Relaxed structures: R-3m MgAl2Se4(0001) on C2/c NdNbO4(110)

5 cells of MgAl2Se4(0001) on 2 of NdNbO4(110), with [10-10] along [1-10]; the film is strained by +1.3% and −1.8% in the plane and −0.6% along its normal. The learned potential PET-MAD placed the film on the substrate, for up to three pairs of terminations. DFT then relaxed up to 6 Å on each side of the interface, with the rest of the substrate held and the rest of the film rigid, and the same atoms of each slab alone.

The interface (20 Al, 10 Mg, 16 Nb, 16 Nd, 64 O and 40 Se atoms), relaxed in r2SCAN+rVV10:
166
Lattice="-2.3752 6.2661 0 -7.9384 -6.2661 0 0 0 57.6" pbc="T T F"
O -6.175 0.091 6.812
O -1.019 0.091 6.812
Nd -7.725 -1.774 7.129
Nd -2.568 -1.774 7.129
O -6.836 -3.953 7.456
O -4.055 2.313 7.456
O -6.567 2.91 7.787
O -1.41 2.91 7.787
Nb -8.024 -5.28 8.102
Nb -5.243 0.986 8.102
O -9.079 -0.371 8.408
O -3.922 -0.371 8.408
O -6.577 -1.803 9.055
O -3.796 4.463 9.055
Nb -5.378 -3.262 9.267
Nb -2.597 3.004 9.267
O -6.349 1.111 9.684
O -1.192 1.111 9.684
O -6.508 -4.477 10.198
O -3.726 1.789 10.198
O -4.258 -2.521 10.546
O -1.476 3.745 10.546
Nd -8.014 -0.468 10.62
Nd -2.858 -0.468 10.62
Nd -8.211 -4.115 11.961
O -6.818 -2.094 12.016
Nd -5.43 2.151 11.961
O -4.037 4.173 12.016
O -9.649 -0.109 12.443
O -4.493 -0.109 12.443
O -7.071 0.552 12.761
O -1.914 0.552 12.761
Nb -5.633 -1.413 13.265
Nb -2.851 4.854 13.265
O -4.448 -2.814 13.509
O -1.666 3.452 13.509
O -7.021 -4.146 14.05
O -4.24 2.12 14.05
Nb -8.211 0.719 14.294
Nb -3.055 0.719 14.294
O -6.774 -1.245 14.798
O -1.617 -1.245 14.798
O -9.352 -0.585 15.116
O -4.195 -0.585 15.116
O -7.026 1.4 15.543
O -1.869 1.4 15.543
Nd -8.415 -2.845 15.598
Nd -5.633 3.421 15.598
O -7.225 -4.461 16.922
Nd -5.836 -0.217 16.867
Nd -0.679 -0.216 16.867
O -4.443 1.805 16.922
O -4.899 -2.476 17.348
O -2.117 3.79 17.348
O -7.477 -1.816 17.667
O -2.321 -1.816 17.667
Nb -6.039 -3.78 18.171
Nb -3.258 2.486 18.171
O -7.229 1.085 18.415
O -2.073 1.084 18.415
O -9.803 -0.248 18.956
O -4.646 -0.247 18.956
Nb -8.618 -1.649 19.2
Nb -3.461 -1.649 19.2
O -7.18 -3.613 19.703
O -4.398 2.653 19.703
O -4.602 -2.953 20.022
O -1.82 3.313 20.022
O -7.427 -0.973 20.439
O -2.275 -0.973 20.443
Nd -6.05 1.054 20.516
Nd -0.896 1.054 20.515
Nd -6.241 -2.599 21.764
Nd -3.458 3.669 21.768
O -10.044 -0.557 21.859
O -4.887 -0.556 21.877
O -7.732 1.428 22.204
O -2.574 1.425 22.213
O -7.893 -4.17 22.664
O -5.11 2.095 22.672
Nb -8.885 0.197 23.1
Nb -3.723 0.197 23.115
O -7.715 -1.292 23.274
O -2.547 -1.29 23.287
O -5.16 -2.687 23.962
O -2.391 3.574 23.962
Nb -6.225 2.211 24.25
Nb -1.077 2.207 24.244
O -7.679 -5.961 24.585
O -4.89 0.31 24.607
O -7.414 0.878 24.905
O -2.258 0.871 24.912
Nd -6.54 -1.296 25.162
Nd -3.764 4.969 25.182
O -8.08 -3.175 25.543
O -5.279 3.091 25.552
Se -3.015 -1.044 28.242
Se -9.692 0.196 28.172
Se -6.021 1.426 28.189
Se -2.389 2.719 28.17
Se -6.646 -2.29 28.3
Al -5.828 -4.432 29.253
Al -8.919 -1.876 29.271
Al -5.225 -0.591 29.324
Al -1.566 0.652 29.263
Al -4.579 3.108 29.255
Se -5.793 -4.355 31.543
Se -4.519 3.167 31.548
Se -8.804 -1.842 31.556
Se -5.14 -0.589 31.599
Se -1.5 0.672 31.551
Mg -6.603 -2.272 33.001
Mg -2.953 -1.018 33.001
Mg -9.616 0.235 33.001
Mg -5.965 1.488 33.001
Mg -2.315 2.741 33.001
Se -8.056 -3.954 34.431
Se -4.405 -2.701 34.431
Se -7.418 -0.194 34.431
Se -3.767 1.059 34.431
Se -3.13 4.819 34.431
Al -8.019 -3.937 36.711
Al -4.369 -2.684 36.711
Al -7.382 -0.178 36.711
Al -3.731 1.076 36.711
Al -3.094 4.835 36.711
Se -6.573 -2.259 37.763
Se -2.922 -1.006 37.763
Se -9.585 0.247 37.763
Se -5.935 1.5 37.763
Se -2.285 2.754 37.763
Se -8.063 -3.955 41.019
Se -4.413 -2.702 41.019
Se -7.426 -0.195 41.019
Se -3.775 1.058 41.019
Se -3.138 4.818 41.019
Al -6.617 -2.276 42.07
Al -2.966 -1.022 42.07
Al -9.63 0.231 42.07
Al -5.979 1.484 42.07
Al -2.329 2.737 42.07
Se -6.579 -2.26 44.351
Se -2.929 -1.006 44.351
Se -9.592 0.247 44.351
Se -5.941 1.5 44.351
Se -2.291 2.753 44.351
Mg -8.032 -3.943 45.779
Mg -4.382 -2.689 45.779
Mg -7.395 -0.183 45.779
Mg -3.744 1.07 45.779
Mg -3.107 4.83 45.779
Se -5.832 -4.369 47.219
Se -8.845 -1.863 47.219
Se -5.194 -0.61 47.219
Se -1.544 0.644 47.219
Se -4.557 3.15 47.219
Al -5.752 -4.312 49.501
Al -8.765 -1.806 49.501
Al -5.114 -0.552 49.501
Al -1.464 0.701 49.501
Al -4.477 3.207 49.501
Se -7.958 -3.888 50.564
Se -4.308 -2.634 50.564
Se -7.32 -0.128 50.564
Se -3.67 1.125 50.564
Se -3.033 4.885 50.564

The strained slab of R-3m MgAl2Se4(0001) alone (20 Al, 10 Mg and 40 Se atoms), relaxed in r2SCAN+rVV10:
70
Lattice="-2.3752 6.2661 0 -7.9384 -6.2661 0 0 0 35.84" pbc="T T F"
Se -6.705 -2.347 6.747
Se -3.054 -1.094 6.747
Se -9.718 0.159 6.747
Se -6.067 1.413 6.747
Se -2.417 2.666 6.747
Al -5.898 -4.428 7.81
Al -8.911 -1.922 7.81
Al -5.261 -0.669 7.81
Al -1.61 0.585 7.81
Al -4.623 3.091 7.81
Se -5.817 -4.37 10.092
Se -8.83 -1.863 10.092
Se -5.18 -0.61 10.092
Se -1.529 0.643 10.092
Se -4.542 3.149 10.092
Mg -6.63 -2.29 11.53
Mg -2.979 -1.037 11.53
Mg -9.642 0.216 11.53
Mg -5.992 1.469 11.53
Mg -2.342 2.723 11.53
Se -8.082 -3.973 12.96
Se -4.432 -2.719 12.96
Se -7.445 -0.213 12.96
Se -3.794 1.04 12.96
Se -3.157 4.8 12.96
Al -8.046 -3.956 15.241
Al -4.396 -2.703 15.241
Al -7.409 -0.197 15.241
Al -3.758 1.057 15.241
Al -3.121 4.816 15.241
Se -6.599 -2.278 16.293
Se -2.949 -1.025 16.293
Se -9.612 0.229 16.293
Se -5.962 1.482 16.293
Se -2.311 2.735 16.293
Se -8.09 -3.974 19.549
Se -4.44 -2.721 19.549
Se -7.452 -0.214 19.549
Se -3.802 1.039 19.549
Se -3.164 4.799 19.549
Al -6.643 -2.294 20.6
Al -2.993 -1.041 20.6
Al -9.656 0.212 20.6
Al -6.006 1.465 20.6
Al -2.356 2.719 20.6
Se -6.606 -2.279 22.881
Se -2.956 -1.025 22.881
Se -9.619 0.228 22.881
Se -5.968 1.481 22.881
Se -2.318 2.734 22.881
Mg -8.059 -3.961 24.309
Mg -4.409 -2.708 24.309
Mg -7.421 -0.202 24.309
Mg -3.771 1.052 24.309
Mg -3.133 4.811 24.309
Se -5.859 -4.388 25.749
Se -8.871 -1.882 25.749
Se -5.221 -0.629 25.749
Se -1.571 0.625 25.749
Se -4.583 3.131 25.749
Al -5.779 -4.331 28.03
Al -8.791 -1.824 28.03
Al -5.141 -0.571 28.03
Al -1.491 0.682 28.03
Al -4.503 3.189 28.03
Se -7.985 -3.906 29.093
Se -4.335 -2.653 29.093
Se -7.347 -0.147 29.093
Se -3.697 1.107 29.093
Se -3.059 4.866 29.093
